Relaxed structures: Fm-3m Ir(110) on F-43m SiC(110)

4 cells of Ir(110) on 3 of SiC(110), with [1-10] along [1-1-2]; the film is strained by −1.7% and −1.7% in the plane and +1.3% along its normal. The learned potential PET-MAD placed the film on the substrate, for up to three pairs of terminations. DFT then relaxed up to 6 Å on each side of the interface, with the rest of the substrate held and the rest of the film rigid, and the same atoms of each slab alone.

The interface (C36Ir36Si36), relaxed in r2SCAN+rVV10:
108
Lattice="3.0762 4.3503 0 -6.1523 4.3503 0 0 0 43.2" pbc="T T F"
C -0.002 1.129 6.832
C -3.079 5.479 6.832
C -0.002 5.479 6.832
Si -1.542 1.952 7.07
Si -4.618 6.303 7.07
Si -1.542 6.303 7.07
Si -0.001 0.003 8.301
C -4.616 3.291 8.339
C -1.54 3.291 8.339
C 1.536 3.291 8.339
Si -3.077 4.353 8.301
Si -0.001 4.353 8.301
C -0.002 1.084 9.883
Si -1.539 2.173 9.91
Si 1.537 2.173 9.91
C -3.078 5.435 9.883
C -0.002 5.435 9.883
Si -1.539 6.523 9.91
Si -0.001 0.002 11.424
C -4.616 3.267 11.428
C -1.54 3.267 11.428
C 1.536 3.267 11.428
Si -3.077 4.353 11.424
Si -0.001 4.353 11.424
C 0 1.088 12.963
Si -1.538 2.175 12.963
Si 1.538 2.175 12.963
C -3.076 5.438 12.963
C 0 5.438 12.963
Si -1.538 6.525 12.963
Si 0 0 14.501
C -4.614 3.263 14.501
C -1.538 3.263 14.501
C 1.538 3.263 14.501
Si -3.076 4.35 14.501
Si 0 4.35 14.501
C 0 1.088 16.039
Si -1.538 2.175 16.039
Si 1.538 2.175 16.039
C -3.076 5.438 16.039
C 0 5.438 16.039
Si -1.538 6.525 16.039
Si 0 0 17.577
C -4.614 3.263 17.577
C -1.538 3.263 17.577
C 1.538 3.263 17.577
Si -3.076 4.35 17.577
Si 0 4.35 17.577
C 0.001 1.084 19.114
Si -1.535 2.17 19.103
Si 1.537 2.176 19.127
C -3.074 5.44 19.118
C 0.002 5.438 19.108
Si -1.536 6.526 19.124
C -1.536 3.257 20.63
Si -0.005 4.343 20.633
C -4.611 3.277 20.668
C 1.543 3.254 20.681
Si -3.067 4.348 20.651
Si -3.073 8.694 20.656
Si -1.527 2.14 22.146
C -0.035 5.491 22.149
C 0.02 1.077 22.171
C -3.055 5.429 22.192
Si -1.55 6.585 22.234
Si -4.614 6.506 22.256
Si -0.044 4.276 23.516
C -1.478 3.13 23.669
C 1.511 3.344 23.666
Si -0.133 0.131 23.8
Si -2.719 4.5 23.773
C -1.791 7.487 23.924
Ir -0.847 1.902 25.403
Ir -2.333 6.199 25.465
Ir -3.999 4.039 25.582
Ir 0.768 3.994 25.633
Ir -1.599 4.041 26.906
Ir -4.669 6.191 26.894
Ir -0.044 6.198 26.87
Ir -3.153 8.409 26.973
Ir -0.839 1.874 28.233
Ir -2.365 6.211 28.244
Ir -3.9 4.034 28.276
Ir 0.7 4.032 28.263
Ir -1.602 4.036 29.639
Ir -4.674 6.214 29.641
Ir -0.065 6.207 29.635
Ir -3.137 8.385 29.648
Ir -0.83 1.862 31.023
Ir -3.906 4.037 31.023
Ir 0.708 4.037 31.023
Ir -2.368 6.212 31.023
Ir -1.599 4.036 32.352
Ir -4.675 6.211 32.352
Ir -0.06 6.211 32.352
Ir -3.137 8.387 32.352
Ir -0.829 1.86 33.743
Ir -3.905 4.036 33.743
Ir 0.709 4.036 33.743
Ir -2.367 6.211 33.743
Ir -1.596 4.035 35.15
Ir -4.672 6.21 35.15
Ir -0.058 6.21 35.15
Ir -3.134 8.385 35.15
Ir -0.826 1.858 36.38
Ir -3.902 4.033 36.38
Ir 0.712 4.033 36.38
Ir -2.364 6.208 36.38

The strained slab of Fm-3m Ir(110) alone (Ir36), relaxed in r2SCAN+rVV10:
36
Lattice="3.0762 4.3503 0 -6.1523 4.3503 0 0 0 24" pbc="T T F"
Ir -0.818 1.841 6.632
Ir -3.894 4.017 6.632
Ir 0.72 4.017 6.632
Ir -2.357 6.192 6.632
Ir -1.588 4.016 7.872
Ir -4.664 6.192 7.872
Ir -0.05 6.192 7.872
Ir -3.126 8.367 7.872
Ir -0.819 1.842 9.286
Ir -3.895 4.017 9.286
Ir 0.719 4.017 9.286
Ir -2.357 6.192 9.286
Ir -1.588 4.018 10.645
Ir -4.664 6.193 10.645
Ir -0.05 6.193 10.645
Ir -3.126 8.368 10.645
Ir -0.819 1.843 12.01
Ir -3.896 4.018 12.01
Ir 0.719 4.018 12.01
Ir -2.357 6.193 12.01
Ir -1.588 4.017 13.339
Ir -4.665 6.192 13.339
Ir -0.05 6.192 13.339
Ir -3.126 8.368 13.339
Ir -0.819 1.841 14.73
Ir -3.895 4.017 14.73
Ir 0.72 4.017 14.73
Ir -2.357 6.192 14.73
Ir -1.586 4.016 16.137
Ir -4.662 6.191 16.137
Ir -0.048 6.191 16.137
Ir -3.124 8.366 16.137
Ir -0.815 1.839 17.366
Ir -3.892 4.014 17.366
Ir 0.723 4.014 17.366
Ir -2.353 6.189 17.366
